Relaxed surfaces of NbTe2 (C2/m)

Miller indices refer to the conventional cell with roughly a = 14.7 Å, b = 3.7 Å, c = 9.4 Å, beta = 109.5°. A slab's termination, or an adsorbate's site, needn't be the most stable one. Unless it was free, the lattice is the bulk crystal's, which may come from another functional.

A (20-1) slab with H added as an adsorbate (HNb12Te24), relaxed in r2SCAN with the first 18 atoms held:
37
Lattice="7.3851 0 0 1.8463 9.7847 0 0 0 25.6841" pbc="T T F"
Te 1.846 0.97 6.146
Te 5.539 0.97 6.146
Te 3.693 4.075 6.226
Te 7.385 4.075 6.226
Te 1.846 7.43 6.728
Te 5.539 7.43 6.728
Nb 3.693 0.26 8.077
Nb 7.385 0.26 8.077
Nb 1.846 3.056 8.156
Nb 5.539 3.056 8.156
Nb 3.693 5.851 8.24
Nb 7.385 5.851 8.24
Te 3.693 8.465 9.562
Te 7.385 8.465 9.562
Te 3.693 2.052 10.06
Te 7.385 2.052 10.06
Te 1.846 5.134 10.151
Te 5.539 5.134 10.151
Te 5.536 7.71 13.022
Te 1.843 7.704 13.095
Te 1.845 0.98 13.162
Te 5.534 1.005 13.184
Te 3.686 4.367 13.641
Te 7.392 4.373 13.64
Nb 3.747 7.004 14.964
Nb 7.326 7.01 14.962
Nb 0.007 0.025 15.073
Nb 5.53 9.735 15.084
Nb 1.83 2.749 15.159
Nb 5.542 2.815 15.155
Te 1.843 5.401 16.382
Te 5.538 5.416 16.55
Te 3.686 8.741 17.008
Te 7.387 8.747 17
Te 3.697 2.07 17.071
Te 7.373 2.08 17.09
H 1.854 5.692 18.045

A (20-1) slab with H added as an adsorbate (HNb12Te24), relaxed in r2SCAN with the first 18 atoms held:
37
Lattice="7.3851 0 0 1.8463 9.7847 0 0 0 25.6841" pbc="T T F"
Te 1.846 0.97 6.146
Te 5.539 0.97 6.146
Te 3.693 4.075 6.226
Te 7.385 4.075 6.226
Te 1.846 7.43 6.728
Te 5.539 7.43 6.728
Nb 3.693 0.26 8.077
Nb 7.385 0.26 8.077
Nb 1.846 3.056 8.156
Nb 5.539 3.056 8.156
Nb 3.693 5.851 8.24
Nb 7.385 5.851 8.24
Te 3.693 8.465 9.562
Te 7.385 8.465 9.562
Te 3.693 2.052 10.06
Te 7.385 2.052 10.06
Te 1.846 5.134 10.151
Te 5.539 5.134 10.151
Te 1.857 7.717 13.046
Te 5.528 7.721 13.048
Te 1.847 1.002 13.133
Te 5.537 1.002 13.139
Te 3.692 4.392 13.632
Te 7.384 4.374 13.587
Nb 7.384 7 14.932
Nb 0.006 0.025 15.042
Nb 3.686 0.027 15.045
Nb 3.692 6.982 14.965
Nb 1.838 2.811 15.118
Nb 5.543 2.813 15.118
H 3.688 5.829 16.495
Te 1.71 5.379 16.566
Te 5.673 5.381 16.565
Te 3.693 8.778 16.97
Te 7.383 8.77 16.955
Te 3.692 2.118 17.05
Te 7.383 2.093 17.05

A (20-1) slab with H added as an adsorbate (HNb12Te24), relaxed in r2SCAN with the first 18 atoms held:
37
Lattice="7.3851 0 0 1.8463 9.7847 0 0 0 25.6841" pbc="T T F"
Te 1.846 0.97 6.146
Te 5.539 0.97 6.146
Te 3.693 4.075 6.226
Te 7.385 4.075 6.226
Te 1.846 7.43 6.728
Te 5.539 7.43 6.728
Nb 3.693 0.26 8.077
Nb 7.385 0.26 8.077
Nb 1.846 3.056 8.156
Nb 5.539 3.056 8.156
Nb 3.693 5.851 8.24
Nb 7.385 5.851 8.24
Te 3.693 8.465 9.562
Te 7.385 8.465 9.562
Te 3.693 2.052 10.06
Te 7.385 2.052 10.06
Te 1.846 5.134 10.151
Te 5.539 5.134 10.151
Te 1.847 7.687 13.048
Te 1.847 0.985 13.136
Te 5.538 1.005 13.125
Te 5.537 7.689 13.05
Te 3.684 4.411 13.614
Te 7.39 4.387 13.596
Nb 3.692 6.987 14.998
Nb 7.388 7.006 14.951
Nb 9.221 9.741 15.041
Nb 5.55 9.76 15.039
Nb 1.844 2.806 15.092
Nb 5.535 2.821 15.083
Te 1.806 5.393 16.5
Te 5.579 5.4 16.505
H 3.723 7.104 16.84
Te 3.711 2.142 17.021
Te 7.362 2.133 17.017
Te 7.384 8.777 16.987
Te 3.691 9.006 16.995

A (20-1) slab with H added as an adsorbate (HNb12Te24), relaxed in r2SCAN with the first 18 atoms held:
37
Lattice="7.3851 0 0 1.8463 9.7847 0 0 0 25.6841" pbc="T T F"
Te 1.846 0.97 6.146
Te 5.539 0.97 6.146
Te 3.693 4.075 6.226
Te 7.385 4.075 6.226
Te 1.846 7.43 6.728
Te 5.539 7.43 6.728
Nb 3.693 0.26 8.077
Nb 7.385 0.26 8.077
Nb 1.846 3.056 8.156
Nb 5.539 3.056 8.156
Nb 3.693 5.851 8.24
Nb 7.385 5.851 8.24
Te 3.693 8.465 9.562
Te 7.385 8.465 9.562
Te 3.693 2.052 10.06
Te 7.385 2.052 10.06
Te 1.846 5.134 10.151
Te 5.539 5.134 10.151
Te 1.847 0.885 12.99
Te 1.861 7.522 13.125
Te 5.528 7.527 13.135
Te 5.539 0.748 13.291
Te 3.705 4.211 13.628
Te 7.374 4.164 13.608
Nb 7.392 6.737 15.036
Nb 1.849 2.635 15.096
Nb 5.529 2.625 15.134
Nb 3.688 6.783 15.058
Nb 2.169 9.597 15.104
Nb 5.222 9.61 15.108
H 1.846 0.762 15.634
Te 1.843 5.183 16.567
Te 5.544 5.212 16.559
Te 7.388 8.647 16.865
Te 3.702 1.932 17.095
Te 7.374 1.929 17.084
Te 3.696 8.442 17.201

A (20-1) slab with OH added as an adsorbate (HNb12OTe24), relaxed in r2SCAN with the first 18 atoms held:
38
Lattice="7.3851 0 0 1.8463 9.7847 0 0 0 25.6841" pbc="T T F"
Te 1.846 0.97 6.146
Te 5.539 0.97 6.146
Te 3.693 4.075 6.226
Te 7.385 4.075 6.226
Te 1.846 7.43 6.728
Te 5.539 7.43 6.728
Nb 3.693 0.26 8.077
Nb 7.385 0.26 8.077
Nb 1.846 3.056 8.156
Nb 5.539 3.056 8.156
Nb 3.693 5.851 8.24
Nb 7.385 5.851 8.24
Te 3.693 8.465 9.562
Te 7.385 8.465 9.562
Te 3.693 2.052 10.06
Te 7.385 2.052 10.06
Te 1.846 5.134 10.151
Te 5.539 5.134 10.151
Te 5.532 7.712 13.017
Te 1.846 7.718 13.081
Te 1.844 0.981 13.159
Te 5.534 1.015 13.184
Te 3.678 4.365 13.654
Te 7.396 4.373 13.653
Nb 7.331 7.017 14.948
Nb 3.74 7.004 14.961
Nb 0.005 0.022 15.073
Nb 5.529 9.747 15.077
Nb 1.833 2.731 15.173
Nb 5.54 2.817 15.164
Te 1.845 5.388 16.301
Te 5.545 5.419 16.557
Te 3.686 8.738 17.004
Te 7.384 8.744 16.995
Te 3.698 2.066 17.081
Te 7.369 2.074 17.099
O 1.912 5.723 18.272
H 1.058 5.468 18.648
